Relaxed structures: Pm-3m Sr3SnO(110) on C2/m CuAl(11-2)

3 cells of Sr3SnO(110) on 2 of CuAl(11-2), with [1-11] along [132]; the film is strained by +0.3% and −4.0% in the plane and +1.0% along its normal. The learned potential PET-MAD placed the film on the substrate, for up to three pairs of terminations. DFT then relaxed up to 6 Å on each side of the interface, with the rest of the substrate held and the rest of the film rigid, and the same atoms of each slab alone.

The interface (50 Al, 50 Cu, 12 O, 12 Sn and 36 Sr atoms), relaxed in r2SCAN+rVV10:
160
Lattice="0.0101 8.5358 0 -12.6045 0 0 0 0 40.32" pbc="T T F"
Cu -10.741 1.138 6.766
Cu -4.439 1.138 6.766
Al -10.896 3.488 7.145
Al -4.593 3.488 7.145
Al -11.347 7.365 7.102
Al -5.045 7.365 7.102
Al -8.84 8.29 7.098
Al -2.538 8.29 7.098
Cu -9.396 5.741 7.203
Cu -3.094 5.741 7.203
Cu -8.658 2.247 7.478
Cu -2.356 2.247 7.478
Al -7.312 4.324 7.553
Al -1.01 4.324 7.553
Al -6.521 1.038 7.898
Al -0.219 1.038 7.898
Cu -7.27 6.806 8.041
Cu -0.968 6.806 8.041
Cu -11.564 5.389 8.513
Cu -5.262 5.389 8.513
Cu -9.486 4.082 9.148
Cu -3.184 4.082 9.148
Al -10.244 1.5 9.237
Al -3.941 1.5 9.237
Al -9.501 6.582 9.506
Al -3.199 6.582 9.506
Cu -8.116 0.141 9.643
Cu -1.814 0.141 9.643
Al -7.719 2.647 9.806
Al -1.416 2.647 9.806
Cu -7.295 5.143 10.015
Cu -0.993 5.143 10.015
Al -12.22 7.286 10.065
Al -5.918 7.286 10.065
Al -11.478 3.74 10.468
Al -5.176 3.74 10.468
Cu -12.274 1.224 10.552
Cu -5.972 1.224 10.552
Cu -10.212 8.35 11.098
Cu -3.909 8.35 11.098
Al -8.966 4.455 11.649
Al -2.664 4.455 11.649
Cu -8.173 6.975 11.62
Cu -1.871 6.975 11.62
Al -8.198 0.922 12.038
Al -1.896 0.922 12.038
Cu -6.839 3.048 12.161
Cu -0.537 3.048 12.161
Al -6.409 5.558 12.324
Al -0.107 5.558 12.324
Cu -12.281 8.068 12.487
Cu -5.978 8.068 12.487
Al -10.932 1.658 12.611
Al -4.63 1.658 12.611
Cu -10.937 4.144 13.027
Cu -4.635 4.144 13.027
Al -10.154 6.661 13
Al -3.852 6.661 13
Cu -8.909 2.752 13.647
Cu -2.589 2.774 13.565
Cu -6.896 1.321 14.148
Cu -0.584 1.356 14.131
Al -7.617 7.326 14.158
Al -1.387 7.342 14.177
Al -6.85 3.85 14.501
Cu -11.903 5.971 14.588
Al -0.59 3.82 14.685
Cu -5.518 5.94 14.749
Al -5.132 8.423 14.896
Al -11.419 8.515 14.907
Cu -4.748 2.432 14.976
Cu -10.959 2.454 15.058
Al -9.787 4.707 15.071
Al -3.286 4.525 15.179
Al -2.658 1.067 15.398
Al -8.883 0.911 15.536
Cu -9.578 7.085 15.451
Cu -3.321 7.014 15.666
Cu -7.637 5.638 16.124
Cu -1.263 5.728 16.325
Cu -0.803 8.168 16.602
Cu -5.719 4.198 16.67
Al -6.376 1.615 16.799
Al -8.421 3.312 16.75
Cu -11.842 4.222 16.793
Al -11.538 6.652 16.869
Al -12.451 1.858 16.965
Cu -4.297 0.287 17.227
Cu -10.577 0.349 17.339
Al -5.581 6.721 17.291
Al -3.964 2.76 17.384
Cu -3.585 5.189 17.547
Cu -9.684 5.276 17.588
Al -8.441 7.423 17.697
Cu -2.076 1.313 17.769
Al -1.531 3.765 17.79
Cu -8.509 1.35 18.169
Al -2.441 7.222 18.28
Al -10.424 3.044 18.62
Cu -6.502 0.044 18.768
Sr -7.269 4.185 19.452
Sr -11.994 6.412 19.781
Sr -3.762 1.007 20.116
Sr -0.127 1.31 20.587
Sr -4.064 4.414 20.768
Sr -8.65 7.061 20.956
Sn -6.758 1.284 21.135
Sn -10.532 3.987 21.303
O -6.484 5.424 21.308
O -10.911 8.143 21.268
O -2.43 2.603 21.388
Sn -2.202 7.034 21.366
Sr -5.479 6.966 22.821
Sr -9.75 1.185 22.854
Sr -1.131 4.019 22.856
Sr -7.453 4.085 23.038
Sr -11.794 7.038 23.163
Sr -3.222 1.387 23.285
Sr -6.59 1.159 24.81
Sr -10.706 4.027 24.821
Sr -2.388 6.819 24.828
Sn -8.642 6.892 24.849
Sn -0.225 1.224 24.94
O -8.641 2.596 24.863
Sn -4.445 4.076 24.905
O -0.24 5.447 24.86
O -4.441 8.32 24.86
Sr -9.71 1.178 26.68
Sr -3.408 1.178 26.68
Sr -7.606 4.024 26.68
Sr -1.304 4.024 26.68
Sr -11.804 6.869 26.68
Sr -5.502 6.869 26.68
Sr -0.267 1.144 28.501
Sn -6.538 1.22 28.499
O -2.347 2.601 28.505
Sr -4.465 3.989 28.501
Sn -10.736 4.065 28.499
O -6.545 5.447 28.505
Sr -8.663 6.835 28.501
Sn -2.33 6.91 28.499
O -10.743 8.292 28.505
Sr -9.625 1.286 30.185
Sr -1.218 4.131 30.185
Sr -5.417 6.977 30.185
Sr -3.334 1.239 30.534
Sr -7.532 4.084 30.534
Sr -11.73 6.93 30.534
Sn -0.163 1.24 32.056
Sn -4.361 4.085 32.056
Sn -8.56 6.93 32.056
O -8.785 2.436 32.201
O -0.379 5.281 32.201
O -4.577 8.127 32.201
Sr -6.458 1.316 32.336
Sr -10.656 4.161 32.336
Sr -2.25 7.006 32.336
Sr -9.938 0.817 33.62
Sr -1.531 3.663 33.62
Sr -5.73 6.508 33.62

The strained slab of Pm-3m Sr3SnO(110) alone (12 O, 12 Sn and 36 Sr atoms), relaxed in r2SCAN+rVV10:
60
Lattice="0.0101 8.5358 0 -12.6045 0 0 0 0 28" pbc="T T F"
Sr -3.629 0.829 7.065
Sr -7.828 3.671 7.064
Sr -12.025 6.519 7.064
Sr -0.147 1.328 8.389
Sr -4.347 4.175 8.388
Sr -8.542 7.018 8.388
O -2.488 2.441 8.502
O -6.687 5.284 8.5
O -10.884 8.13 8.501
Sn -6.447 1.255 8.662
Sn -10.646 4.1 8.661
Sn -2.239 6.946 8.66
Sr -9.641 1.237 10.179
Sr -1.236 4.082 10.176
Sr -5.432 6.928 10.182
Sr -3.323 1.294 10.487
Sr -7.521 4.139 10.486
Sr -11.719 6.983 10.486
Sr -6.555 1.173 12.178
Sn -0.22 1.237 12.167
O -8.647 2.607 12.183
Sr -10.753 4.017 12.178
Sn -4.418 4.083 12.167
O -0.241 5.453 12.183
Sn -8.616 6.928 12.167
Sr -2.345 6.863 12.178
O -4.439 8.298 12.183
Sr -9.702 1.189 14
Sr -3.4 1.189 14
Sr -7.598 4.034 14
Sr -1.295 4.034 14
Sr -11.796 6.88 14
Sr -5.494 6.88 14
Sn -6.529 1.23 15.819
Sr -0.259 1.155 15.821
O -2.338 2.612 15.825
Sr -4.457 4 15.821
Sn -10.728 4.076 15.819
O -6.537 5.457 15.825
Sr -8.655 6.845 15.821
Sn -2.321 6.921 15.819
O -10.735 8.302 15.825
Sr -9.616 1.297 17.505
Sr -1.21 4.142 17.505
Sr -5.408 6.987 17.505
Sr -3.326 1.25 17.854
Sr -7.524 4.095 17.854
Sr -11.722 6.94 17.854
Sn -0.155 1.25 19.376
Sn -4.353 4.096 19.376
Sn -8.551 6.941 19.376
O -8.776 2.447 19.521
O -0.37 5.292 19.521
O -4.568 8.137 19.521
Sr -6.45 1.326 19.657
Sr -10.648 4.172 19.657
Sr -2.241 7.017 19.657
Sr -9.929 0.828 20.94
Sr -1.523 3.673 20.94
Sr -5.721 6.518 20.94

The interface (50 Al, 50 Cu, 12 O, 12 Sn and 36 Sr atoms), relaxed in r2SCAN+rVV10:
160
Lattice="0.0101 8.5358 0 -12.6045 0 0 0 0 40.32" pbc="T T F"
Cu -6.445 2.553 6.598
Cu -0.143 2.553 6.598
Cu -10.775 1.187 6.982
Cu -4.473 1.187 6.982
Al -10.684 3.657 7.137
Al -4.382 3.657 7.137
Al -11.356 7.318 7.285
Al -5.054 7.318 7.285
Al -8.885 8.312 7.342
Al -2.582 8.312 7.342
Cu -9.426 5.827 7.426
Cu -3.124 5.827 7.426
Cu -8.611 2.217 7.691
Cu -2.309 2.217 7.691
Al -7.396 4.437 7.7
Al -1.094 4.437 7.7
Al -6.503 0.803 8.249
Al -0.201 0.803 8.249
Cu -7.279 6.84 8.277
Cu -0.977 6.84 8.277
Cu -11.571 5.375 8.762
Cu -5.268 5.375 8.762
Cu -9.499 4.062 9.343
Cu -3.197 4.062 9.343
Al -10.249 1.536 9.432
Al -3.946 1.536 9.432
Al -9.521 6.561 9.759
Al -3.219 6.561 9.759
Cu -8.156 0.136 9.907
Cu -1.854 0.136 9.907
Al -7.698 2.659 10.002
Al -1.395 2.659 10.002
Cu -7.303 5.136 10.22
Cu -1.001 5.136 10.22
Al -12.227 7.273 10.31
Al -5.925 7.273 10.31
Al -11.468 3.747 10.711
Al -5.166 3.747 10.711
Cu -12.271 1.229 10.783
Cu -5.969 1.229 10.783
Cu -10.216 8.36 11.325
Cu -3.914 8.36 11.325
Cu -8.183 6.973 11.85
Cu -1.881 6.973 11.85
Al -8.966 4.455 11.877
Al -2.664 4.455 11.877
Al -8.198 0.922 12.266
Al -1.896 0.922 12.266
Cu -6.839 3.048 12.39
Cu -0.537 3.048 12.39
Al -6.409 5.558 12.553
Al -0.107 5.558 12.553
Cu -12.281 8.068 12.715
Cu -5.978 8.068 12.715
Al -10.932 1.658 12.839
Al -4.63 1.658 12.839
Cu -10.955 4.128 13.228
Al -3.853 6.641 13.248
Cu -4.639 4.148 13.272
Al -10.155 6.71 13.258
Cu -8.901 2.747 13.782
Cu -2.598 2.774 13.761
Cu -6.853 1.336 14.348
Cu -0.65 1.301 14.431
Al -7.604 7.324 14.449
Al -1.392 7.317 14.361
Al -6.9 3.824 14.819
Al -0.597 3.824 14.866
Cu -11.817 5.935 14.908
Cu -5.508 5.92 14.955
Al -5.011 8.475 15.074
Cu -11.048 2.425 15.163
Cu -4.72 2.485 15.205
Al -9.588 4.622 15.222
Al -11.534 8.43 15.255
Al -3.278 4.502 15.423
Al -8.891 0.941 15.6
Cu -3.328 6.948 15.834
Cu -9.638 7.042 15.779
Al -2.458 1.813 16.033
Cu -7.54 5.654 16.405
Cu -1.203 5.774 16.461
Al -6.32 1.692 16.884
Cu -11.812 4.272 16.899
Cu -5.635 4.251 16.959
Al -1.425 8.125 17.032
Cu -4.077 0.394 17.304
Al -12.463 1.774 17.342
Al -9.913 2.82 17.28
Al -5.501 6.863 17.356
Cu -10.442 0.329 17.477
Cu -9.588 5.274 17.614
Al -11.66 6.689 17.627
Cu -3.54 5.275 17.695
Al -1.514 3.802 17.889
Al -8.271 7.471 17.892
Al -4.026 2.832 17.983
Cu -8.334 1.346 18.117
Al -7.615 3.757 18.494
Cu -2.136 1.395 18.593
Sr -1.958 6.648 19.837
Sr -6.085 0.712 19.924
Sr -10.748 3.829 20.005
Sr -5.483 5.91 20.722
Sr -9.867 0.402 20.823
Sr -1.37 3.353 21.247
Sn -7.629 3.315 21.354
O -7.23 7.668 21.432
Sn -3.219 0.631 21.45
O -11.601 2.12 21.511
O -3.239 5.017 21.495
Sn -11.843 6.26 21.668
Sr -8.538 6.279 22.921
Sr -4.404 3.487 23.038
Sr -0.134 0.612 23.062
Sr -6.45 0.428 23.261
Sr -10.649 3.318 23.342
Sr -2.341 6.276 23.301
Sr -3.229 0.686 25.013
O -5.359 2.055 25.02
Sr -7.444 3.485 24.995
Sr -11.633 6.343 25.012
Sn -9.53 0.593 25.073
Sn -1.171 3.462 25.072
O -9.535 4.878 25.05
Sn -5.365 6.283 25.093
O -1.157 7.767 25.087
Sr -6.393 0.639 26.854
Sr -0.091 0.639 26.854
Sr -10.591 3.484 26.854
Sr -4.289 3.484 26.854
Sr -8.487 6.33 26.854
Sr -2.185 6.33 26.854
Sn -3.263 0.598 28.672
Sr -9.534 0.673 28.675
O -11.652 2.062 28.679
Sn -7.461 3.443 28.672
Sr -1.128 3.519 28.675
O -3.246 4.907 28.679
Sn -11.659 6.288 28.672
Sr -5.326 6.364 28.675
O -7.444 7.752 28.679
Sr -0.176 0.531 30.359
Sr -4.374 3.377 30.359
Sr -8.573 6.222 30.359
Sr -6.467 0.579 30.707
Sr -10.665 3.424 30.707
Sr -2.259 6.269 30.707
Sn -9.638 0.578 32.23
Sn -1.231 3.423 32.23
Sn -5.429 6.268 32.23
O -5.214 2.227 32.374
O -9.412 5.072 32.374
O -1.006 7.917 32.374
Sr -3.343 0.502 32.51
Sr -7.541 3.347 32.51
Sr -11.739 6.192 32.51
Sr -12.468 1 33.794
Sr -4.061 3.845 33.794
Sr -8.259 6.691 33.794
